Relaxed structures: In0.375Ga0.625As0.4375Sb0.5625/In0.125Al0.75Ga0.125As0.125Sb0.875 on InAs(001)

Each layer is strained to the substrate's lattice, and an alloy is one quasirandom cell.

Bulk In0.125Al0.75Ga0.125As0.125Sb0.875, strained in its (001) plane (12 Al, 2 As, 2 Ga, 2 In and 14 Sb atoms), relaxed in r2SCAN+rVV10:
32
Lattice="8.6069 0 0 0 8.6069 0 0 0 12.3911" pbc="T T T"
Al 0.086 0.083 0.748
Al 8.601 4.2 0.66
Al 4.314 4.306 0.754
Al 4.205 8.597 0.84
Sb 2.139 4.378 2.21
As 2.126 8.54 2.207
Sb 6.47 0.016 2.283
Sb 6.467 4.286 2.276
Al 2.153 6.562 3.732
In 2.172 2.071 3.768
Al 6.432 2.154 3.848
Al 6.45 6.454 3.831
Sb 0.027 6.389 5.311
Sb 8.543 2.225 5.393
Sb 4.277 6.486 5.404
Sb 4.363 2.136 5.481
Ga 4.31 0.007 7.02
Al 0.005 4.325 6.974
Al 4.3 4.309 7.001
In 8.593 8.588 6.986
Sb 2.215 0.02 8.618
Sb 6.384 0.014 8.635
Sb 2.135 4.277 8.555
Sb 6.474 4.288 8.572
Al 2.161 6.438 10.092
Al 6.448 6.454 10.109
Al 6.556 2.146 10.206
Ga 2.078 2.161 10.167
As 0.029 2.123 11.644
Sb 0.005 6.469 11.631
Sb 4.3 6.465 11.646
Sb 4.286 2.137 11.656

A superlattice of the two layers (19 Al, 12 As, 17 Ga, 12 In and 36 Sb atoms), relaxed in r2SCAN:
96
Lattice="8.6069 0 0 0 8.6069 0 0 0 36.7335" pbc="T T T"
Ga 4.328 4.324 0.669
Ga 8.571 4.343 0.66
In 0.025 8.571 0.707
Ga 4.26 8.597 0.669
As 6.46 4.317 1.973
Sb 2.135 4.314 2.227
Sb 6.341 8.59 2.218
Sb 2.243 0.012 2.37
In 6.511 2.322 3.701
In 6.408 6.272 3.706
Ga 2.192 6.421 3.827
Ga 2.087 2.208 3.855
As 0.046 2.217 5.249
Sb 0.047 6.439 5.315
Sb 4.255 2.296 5.354
Sb 4.251 6.312 5.448
In 8.531 0.138 6.869
In 4.395 0.038 6.95
In 0.02 4.212 6.978
Ga 4.284 4.256 7.068
As 6.361 4.265 8.423
As 6.479 0.059 8.533
As 2.245 4.245 8.456
Sb 2.139 0.041 8.566
Ga 6.426 6.428 9.729
Ga 2.182 6.297 9.819
Ga 6.42 2.203 9.879
Ga 2.186 2.296 9.973
As 8.589 2.318 11.186
Sb 8.584 6.301 11.218
As 4.318 2.205 11.313
Sb 4.322 6.429 11.349
In 0.055 0.112 12.588
Ga 4.257 0.146 12.7
Ga 4.399 4.178 12.828
Ga 8.509 4.186 12.789
Sb 6.406 0.06 14.159
As 6.476 4.19 14.203
Sb 2.2 0.059 14.348
Sb 2.13 4.234 14.286
In 6.464 6.363 15.668
Ga 2.162 6.429 15.757
Ga 2.072 2.168 15.942
In 6.548 2.182 15.925
Sb 0.076 6.453 17.347
Sb 4.246 6.453 17.344
As 0.112 2.13 17.469
Sb 4.212 2.138 17.466
Al 0.04 4.221 18.811
Al 0.112 0.056 18.878
Al 4.292 4.332 18.886
Al 4.198 8.563 18.961
As 2.136 8.515 20.346
Sb 6.472 4.3 20.37
Sb 2.154 4.391 20.381
Sb 6.475 8.602 20.38
In 2.178 2.057 21.889
Al 6.432 2.152 21.925
Al 6.451 6.449 21.943
Al 2.16 6.565 21.886
Sb 0.019 6.386 23.428
Sb 8.532 2.222 23.484
Sb 4.291 6.484 23.526
Sb 4.379 2.129 23.579
Ga 4.317 0.008 25.126
Al 0 4.315 25.07
Al 4.305 4.299 25.098
In 8.584 8.592 25.085
Sb 2.135 4.274 26.64
Sb 2.213 0.021 26.706
Sb 6.384 0.016 26.735
Sb 6.473 4.283 26.665
Ga 2.077 2.162 28.249
Al 2.16 6.436 28.173
Al 6.445 6.452 28.191
Al 6.554 2.146 28.294
As 0.025 2.122 29.716
Sb 4.286 2.135 29.733
Sb 0.001 6.47 29.703
Sb 4.299 6.466 29.724
Al 8.587 4.199 31.109
Al 0.082 0.084 31.206
Al 4.319 4.304 31.213
Al 4.199 8.599 31.304
Sb 2.128 4.376 32.634
Sb 6.467 0.025 32.737
Sb 6.469 4.282 32.738
As 2.117 8.546 32.66
In 2.154 2.091 34.207
Al 2.138 6.547 34.152
Al 6.436 2.154 34.316
Al 6.45 6.46 34.271
Sb 0.028 6.393 35.742
Sb 4.258 6.474 35.805
Sb 4.341 2.145 35.911
Sb 8.549 2.219 35.862
